Relaxed structures from a DFT study of an interstitial O2 molecule in amorphous In-Ga-Zn oxide (In:Ga:Zn = 2:3:1)

They can include metastable forms and reference structures, such as a clean host or a free molecule. Learned potentials proposed many of the starting structures, and made any amorphous part.

A periodic cell (Ga36In24O104Zn12, charge -2), relaxed in HSE06:
176
Lattice="13.0269 0 0 0 13.0269 0 0 0 13.0269" pbc="T T T"
Zn 2.42 1.749 0.023
O 9.473 1.75 0.075
O 6.527 6.251 0.15
Ga 9.502 8.752 0.19
Ga 3.995 9.716 0.156
O 0.623 0.693 0.291
O 3.186 8.028 0.515
O 11.126 9.501 0.487
O 0.229 10.882 0.483
Ga 9.896 0.053 0.572
O 5.649 10.686 0.584
O 3.176 0.116 0.707
Ga 1.854 11.784 0.772
O 8.404 12.09 0.956
In 4.364 3.969 1.105
Ga 4.774 12.328 1.08
O 6.015 2.611 1.214
In 9.882 3.431 1.349
Zn 6.875 9.214 1.268
O 2.504 3.15 1.442
Ga 12.536 4.896 1.438
O 0.557 6.465 1.354
O 11.928 3.043 1.506
O 3.427 10.778 1.734
O 9.071 8.151 1.893
Ga 6.573 6.239 1.981
In 12.602 1.129 2.068
O 10.666 0.415 2.238
O 10.777 5.274 2.206
Zn 3.816 7.483 2.231
In 12.352 10.08 2.164
O 5.985 0.012 2.404
O 5.849 7.92 2.38
O 8.13 5.508 2.558
Ga 7.493 11.927 2.563
Ga 6.637 1.781 2.723
O 8.492 2.522 2.736
O 5.303 5.037 2.668
O 1.388 12.027 2.683
Ga 9.617 6.611 2.791
O 2.86 6.011 3.038
O 7.437 10.123 3.035
O 12.994 12.098 2.989
Ga 1.753 3.21 3.087
O 0.838 9.059 3.14
O 0.459 4.502 3.172
In 1.021 6.955 3.387
O 0.979 1.613 3.48
O 10.714 10.254 3.503
In 2.603 10.324 3.578
Ga 9.07 9.406 3.736
O 3.584 8.491 3.898
In 9.726 1.153 4.03
Zn 5.561 9.254 4.018
O 8.134 12.856 3.968
Ga 4.056 5.091 4.056
O 12.173 6.624 4.127
O 6.18 2.729 4.24
In 7.925 4.078 4.171
O 3.174 3.471 4.299
In 11.764 4.574 4.335
O 9.532 7.682 4.331
O 4.693 10.92 4.427
O 11.203 2.498 4.599
In 1.195 0.131 4.947
O 9.78 4.852 4.949
O 3.393 0.542 5.091
Zn 11.451 8.002 5.128
Zn 11.332 11.243 5.055
O 7.178 5.639 5.247
O 1.811 11.191 5.245
O 8.667 10.107 5.537
Ga 4.635 12.309 5.549
O 8.531 2.353 5.567
O 1.635 7.131 5.587
Ga 3.422 7.744 5.605
Ga 3.165 2.247 5.686
O 4.339 5.92 5.665
O 10.024 12.729 5.782
O 5.326 8.326 5.904
O 12.521 12.558 5.926
Zn 9.03 6.418 5.95
In 8.048 12.093 6.017
O 6.222 0.1 6.068
O 12.018 9.621 6.075
O 1.438 1.929 6.248
In 6.583 2.122 6.235
Ga 6.219 6.702 6.333
In 10.237 3.191 6.406
O 12.205 4.323 6.609
In 1.028 10.008 6.711
O 10.732 7.184 6.797
O 2.984 9.124 6.829
O 4.532 2.66 6.896
O 2.029 4.48 7.005
O 7.772 7.525 7.036
Ga 11.265 0.115 7.112
Ga 7.994 9.29 7.081
Ga 0.618 3.28 7.167
Ga 1.51 6.246 7.18
Ga 4.746 9.698 7.231
O 6.538 10.41 7.253
O 4.257 11.609 7.286
In 4.075 4.786 7.624
O 11.037 1.793 7.749
O 9.49 4.633 7.773
O 5.912 5.746 7.908
In 11.114 8.895 7.936
O 1.193 11.71 7.999
O 3.107 6.616 8.07
O 7.129 2.74 8.182
In 11.3 5.732 8.184
O 8.204 12.563 8.179
O 0.245 6.596 8.422
O 9.249 9.672 8.415
Ga 2.927 12.108 8.461
O 0.023 9.324 8.561
Zn 6.222 11.849 8.581
O 11.282 11.96 8.596
Ga 4.494 1.895 8.715
O 2.887 0.926 8.791
O 0.427 2.839 8.938
O 4.951 8.787 8.879
Ga 8.26 3.991 8.951
O 5.633 0.599 9.178
O 4.119 3.563 9.332
Ga 12.944 11.584 9.313
Zn 11.194 2.585 9.512
Ga 6.447 6.39 9.543
O 10.828 7.422 9.549
Ga 3.661 7.617 9.478
In 7.635 1.12 9.586
In 9.422 11.471 9.631
Ga 0.436 7.913 9.74
Ga 1.443 1.551 9.754
O 3.297 11.025 9.8
O 9.23 2.66 9.936
O 11.515 4.687 9.975
O 7.306 7.925 10.113
O 7.653 5.181 10.202
O 0.41 0.128 10.309
O 2.201 8.382 10.299
Zn 9.25 8.422 10.304
O 6.734 10.876 10.255
O 4.734 6.349 10.382
Ga 6.023 9.236 10.381
Ga 2.075 10.22 10.812
O 0.209 10.558 10.819
O 10.367 10.097 10.922
O 1.675 5.382 11.014
O 8.545 12.798 10.972
In 0.155 3.908 11.085
In 3.417 4.276 11.118
O 11.884 2.223 11.275
O 7.072 2.333 11.322
O 1.837 2.544 11.268
In 11.285 6.335 11.404
O 12.988 7.573 11.47
Ga 8.813 2.76 11.748
O 4.916 8.807 11.761
Ga 12.508 0.642 11.879
Zn 8.078 5.842 12.115
O 9.54 7.251 12.07
Ga 11.84 10.582 12.164
In 7.24 11.585 12.204
O 4.275 2.765 12.309
Zn 4.883 6.934 12.359
O 2.674 10.72 12.407
O 11.2 12.434 12.393
Ga 5.836 1.825 12.539
O 5.775 0.033 12.628
O 9.134 4.321 12.636
O 12.271 4.979 12.625
In 1.63 6.734 12.656
O 7.948 9.571 12.726
O 3.656 5.467 12.868
